Relaxed surfaces of CaAs3Ga2Y (P3m1)

Miller indices refer to the conventional cell with roughly a = 4.0 Å, c = 11.5 Å. A slab's termination, or an adsorbate's site, needn't be the most stable one. Unless it was free, the lattice is the bulk crystal's, which may come from another functional.

A (11-20) slab with N added as an adsorbate (12 As, 4 Ca, 8 Ga, 1 N and 4 Y atoms, net moment 1 μB), relaxed in RPBE with the first 14 atoms held:
29
Lattice="7.1351 0 0 0 11.944 0 0 0 21.4791" pbc="T T F"
As 1.133 10.045 6.193
As 5.788 1.96 6.309
As 3.731 6.681 6.345
Ca 3.448 11.882 6.547
Ga 1.653 5.428 6.713
Y 6.052 8.477 6.694
Ga 0.743 3.065 6.785
Ga 4.755 2.994 8.342
Ga 4.808 5.499 8.295
Y 2.363 8.556 8.256
Ca 7.107 11.887 8.271
As 2.339 2.038 8.445
As 0.085 6.539 8.468
As 4.741 10.129 8.469
As 5.921 1.989 10.541
As 3.644 6.552 10.548
As 1.157 10.147 10.527
Ga 1.2 2.967 10.668
Ga 1.228 5.518 10.734
Y 5.882 8.578 10.69
Ca 3.548 11.845 10.664
N 4.696 9.89 12.015
Ga 4.347 3.055 12.19
Ga 5.27 5.435 12.272
Y 2.691 8.683 12.302
Ca 6.744 11.657 12.446
As 2.275 1.896 12.675
As 0.156 6.776 12.658
As 4.142 10.749 13.634

A (11-20) slab with N added as an adsorbate (12 As, 4 Ca, 8 Ga, 1 N and 4 Y atoms, net moment 1 μB), relaxed in RPBE with the first 14 atoms held:
29
Lattice="7.1351 0 0 0 11.944 0 0 0 21.4791" pbc="T T F"
As 1.133 10.045 6.193
As 5.788 1.96 6.309
As 3.731 6.681 6.345
Ca 3.448 11.882 6.547
Ga 1.653 5.428 6.713
Y 6.052 8.477 6.694
Ga 0.743 3.065 6.785
Ga 4.755 2.994 8.342
Ga 4.808 5.499 8.295
Y 2.363 8.556 8.256
Ca 7.107 11.887 8.271
As 2.339 2.038 8.445
As 0.085 6.539 8.468
As 4.741 10.129 8.469
As 3.587 6.494 10.436
As 1.258 10.167 10.513
As 5.833 2.043 10.609
Y 6.094 8.414 10.607
Ca 3.558 11.928 10.613
Ga 1.079 2.989 10.757
Ga 1.081 5.591 10.77
N 0.403 7.127 11.902
Ga 4.257 3.291 12.217
Y 2.362 8.252 12.26
Ca 7.117 11.89 12.421
As 2.268 1.864 12.642
Ga 4.342 5.781 12.92
As 5.044 9.574 13.019
As 6.393 7.382 13.462

A (11-20) slab with N added as an adsorbate (12 As, 4 Ca, 8 Ga, 1 N and 4 Y atoms), relaxed in RPBE with the first 14 atoms held:
29
Lattice="7.1351 0 0 0 11.944 0 0 0 21.4791" pbc="T T F"
As 1.133 10.045 6.193
As 5.788 1.96 6.309
As 3.731 6.681 6.345
Ca 3.448 11.882 6.547
Ga 1.653 5.428 6.713
Y 6.052 8.477 6.694
Ga 0.743 3.065 6.785
Ga 4.755 2.994 8.342
Ga 4.808 5.499 8.295
Y 2.363 8.556 8.256
Ca 7.107 11.887 8.271
As 2.339 2.038 8.445
As 0.085 6.539 8.468
As 4.741 10.129 8.469
As 3.411 6.454 10.214
As 5.876 2.065 10.498
As 1.252 10.171 10.528
Ga 1.119 2.98 10.596
Ca 3.586 0.019 10.7
Ga 1.137 5.484 10.772
Y 5.975 8.605 10.899
N 4.321 7.137 11.77
Ga 4.302 3.381 11.993
Ca 0.015 0.081 12.421
Y 2.717 8.558 12.366
As 2.308 2.111 12.61
Ga 5.341 5.684 12.556
As 0.413 6.75 12.779
As 4.82 10.357 12.859

A (11-20) slab with N added as an adsorbate (12 As, 4 Ca, 8 Ga, 1 N and 4 Y atoms), relaxed in RPBE with the first 14 atoms held:
29
Lattice="7.1351 0 0 0 11.944 0 0 0 21.4791" pbc="T T F"
As 1.133 10.045 6.193
As 5.788 1.96 6.309
As 3.731 6.681 6.345
Ca 3.448 11.882 6.547
Ga 1.653 5.428 6.713
Y 6.052 8.477 6.694
Ga 0.743 3.065 6.785
Ga 4.755 2.994 8.342
Ga 4.808 5.499 8.295
Y 2.363 8.556 8.256
Ca 7.107 11.887 8.271
As 2.339 2.038 8.445
As 0.085 6.539 8.468
As 4.741 10.129 8.469
As 5.978 2.638 10.522
As 3.709 6.416 10.492
As 1.109 10.075 10.551
Ga 1.362 2.937 10.708
Ga 1.352 5.459 10.657
Y 5.883 8.449 10.724
Ca 3.474 11.869 10.954
N 5.207 1.441 11.752
Ga 5.344 4.841 11.961
Y 2.361 8.275 12.267
As 0.074 6.456 12.548
Ca 6.722 11.82 12.561
Ga 4.085 2.684 12.781
As 1.808 1.835 12.861
As 4.597 9.756 12.859

A (11-20) slab with N added as an adsorbate (12 As, 4 Ca, 8 Ga, 1 N and 4 Y atoms), relaxed in RPBE with the first 14 atoms held:
29
Lattice="7.1351 0 0 0 11.944 0 0 0 21.4791" pbc="T T F"
As 1.133 10.045 6.193
As 5.788 1.96 6.309
As 3.731 6.681 6.345
Ca 3.448 11.882 6.547
Ga 1.653 5.428 6.713
Y 6.052 8.477 6.694
Ga 0.743 3.065 6.785
Ga 4.755 2.994 8.342
Ga 4.808 5.499 8.295
Y 2.363 8.556 8.256
Ca 7.107 11.887 8.271
As 2.339 2.038 8.445
As 0.085 6.539 8.468
As 4.741 10.129 8.469
As 3.541 6.59 10.435
As 1.215 10.257 10.395
As 5.905 1.985 10.49
Ga 1.171 2.876 10.608
Ga 1.202 5.4 10.597
Ca 3.621 11.885 10.665
Y 6.176 8.515 11.094
Ga 4.285 3.099 12.081
Ga 5.016 5.484 12.146
Y 2.508 8.662 12.262
Ca 7.094 11.903 12.465
As 2.243 1.938 12.647
N 0.496 7.967 12.699
As 0.192 6.166 12.9
As 4.744 10.233 12.879

A (11-20) slab (12 As, 4 Ca, 8 Ga and 4 Y atoms), relaxed in RPBE with the first 14 atoms held:
28
Lattice="7.1351 0 0 0 11.944 0 0 0 21.4791" pbc="T T F"
As 1.133 10.045 6.193
As 5.788 1.96 6.309
As 3.731 6.681 6.345
Ca 3.448 11.882 6.547
Ga 1.653 5.428 6.713
Y 6.052 8.477 6.694
Ga 0.743 3.065 6.785
Ga 4.755 2.994 8.342
Ga 4.808 5.499 8.295
Y 2.363 8.556 8.256
Ca 7.107 11.887 8.271
As 2.339 2.038 8.445
As 0.085 6.539 8.468
As 4.741 10.129 8.469
As 5.905 2.044 10.534
As 3.652 6.539 10.512
As 1.175 10.13 10.513
Ga 1.188 2.997 10.637
Ga 1.239 5.502 10.686
Y 5.933 8.555 10.721
Ca 3.541 11.888 10.71
Ga 4.308 3.067 12.195
Ga 5.219 5.428 12.268
Y 2.485 8.478 12.291
Ca 7.016 11.886 12.431
As 0.164 6.679 12.641
As 2.22 1.957 12.668
As 4.704 10.048 12.784
